Relaxed crystal structures

La2BrCl5 (Pm), relaxed in r2SCAN+rVV10:
{"group": "Pm", "cell": {"a": 7.564, "b": 4.389, "c": 7.662, "beta": 121.73}, "sites": [["La", "1a", 0.3333, 0, 0.672], ["La", "1b", 0.6642, 0.5, 0.3363], ["Br", "1a", 0.3511, 0, 0.2778], ["Cl", "1a", 0.6969, 0, 0.0933], ["Cl", "1a", 0.9093, 0, 0.6142], ["Cl", "1b", 0.6105, 0.5, 0.6985], ["Cl", "1b", 0.3031, 0.5, 0.9087], ["Cl", "1b", 0.0783, 0.5, 0.3967]]}

Y2BrCl5 (Pm), relaxed in r2SCAN+rVV10:
{"group": "Pm", "cell": {"a": 7.532, "b": 3.976, "c": 7.7, "beta": 122.06}, "sites": [["Y", "1a", 0.3333, 0, 0.674], ["Y", "1b", 0.661, 0.5, 0.3282], ["Br", "1a", 0.3572, 0, 0.2817], ["Cl", "1a", 0.6941, 0, 0.0959], ["Cl", "1a", 0.8946, 0, 0.603], ["Cl", "1b", 0.6027, 0.5, 0.7057], ["Cl", "1b", 0.2963, 0.5, 0.9019], ["Cl", "1b", 0.0809, 0.5, 0.4035]]}

Y2BrCl5 (Cm), relaxed in r2SCAN+rVV10:
{"group": "Cm", "cell": {"a": 6.839, "b": 12.009, "c": 6.383, "beta": 110.66}, "sites": [["Y", "4b", 0, 0.1668, 0], ["Br", "2a", 0.2466, 0, 0.2721], ["Cl", "2a", 0.7892, 0, 0.7531], ["Cl", "4b", 0.2376, 0.183, 0.7527], ["Cl", "4b", 0.7554, 0.1777, 0.2405]]}

Y2BrCl5 (P21/m), relaxed in r2SCAN+rVV10:
{"group": "P2_1/m", "cell": {"a": 6.942, "b": 9.258, "c": 6.052, "beta": 91.72}, "sites": [["Y", "2e", 0.3757, 0.25, 0.0725], ["Y", "2e", 0.8834, 0.25, 0.4375], ["Br", "2e", 0.5307, 0.25, 0.6456], ["Cl", "2e", 0.045, 0.25, 0.8399], ["Cl", "4f", 0.1629, 0.0696, 0.3237], ["Cl", "4f", 0.671, 0.0722, 0.1667]]}

YCl3 (Pnma), relaxed in r2SCAN+rVV10:
{"group": "Pnma", "cell": {"a": 6.9, "b": 8.895, "c": 6.052}, "sites": [["Y", "4c", 0.3755, 0.25, 0.0483], ["Cl", "4c", 0.5372, 0.25, 0.6511], ["Cl", "8d", 0.1689, 0.0679, 0.3333]]}

Th2BrCl7 (P1), relaxed in r2SCAN+rVV10:
{"group": "P1", "cell": {"a": 6.492, "b": 6.386, "c": 7.901, "alpha": 67.33, "beta": 66.18, "gamma": 91.44}, "sites": [["Th", "1a", 0, 0, 0], ["Th", "1a", 0.2564, 0.7496, 0.5008], ["Br", "1a", 0.2787, 0.1739, 0.1478], ["Cl", "1a", 0.5858, 0.6991, 0.1549], ["Cl", "1a", 0.3043, 0.7516, 0.8428], ["Cl", "1a", 0.8657, 0.412, 0.8472], ["Cl", "1a", 0.9917, 0.6121, 0.3452], ["Cl", "1a", 0.6728, 0.0473, 0.3482], ["Cl", "1a", 0.3942, 0.3399, 0.6484], ["Cl", "1a", 0.9505, -0.0001, 0.6599]]}

Y2BrCl5 (Pm), relaxed in r2SCAN+rVV10:
{"group": "Pm", "cell": {"a": 7.437, "b": 7.99, "c": 7.571, "beta": 119.94}, "sites": [["Y", "1a", 0.3333, 0, 0.672], ["Y", "1b", 0.3335, 0.5, 0.6626], ["Y", "2c", 0.6694, 0.2501, 0.3333], ["Br", "1a", 0.3649, 0, 0.2785], ["Cl", "1a", 0.7004, 0, 0.0924], ["Cl", "1a", 0.9046, 0, 0.6036], ["Cl", "1b", 0.3939, 0.5, 0.2971], ["Br", "1b", 0.7195, 0.5, 0.0821], ["Cl", "1b", 0.9043, 0.5, 0.6036], ["Cl", "2c", 0.6036, 0.2461, 0.6905], ["Cl", "2c", 0.3014, 0.2545, 0.9023], ["Cl", "2c", 0.0923, 0.2494, 0.4008]]}

Np2BrCl7 (P1), relaxed in r2SCAN+rVV10:
{"group": "P1", "cell": {"a": 6.349, "b": 6.254, "c": 7.759, "alpha": 67.47, "beta": 66.37, "gamma": 91.64}, "sites": [["Np", "1a", 0, 0, 0], ["Np", "1a", 0.2569, 0.7483, 0.5022], ["Br", "1a", 0.2632, 0.1701, 0.1613], ["Cl", "1a", 0.5882, 0.6887, 0.1682], ["Cl", "1a", 0.3121, 0.7647, 0.8338], ["Cl", "1a", 0.8657, 0.4049, 0.8361], ["Cl", "1a", 1.0051, 0.6161, 0.3351], ["Cl", "1a", 0.6693, 0.0562, 0.3379], ["Cl", "1a", 0.3925, 0.3445, 0.6618], ["Cl", "1a", 0.9416, -0.0176, 0.6729]]}
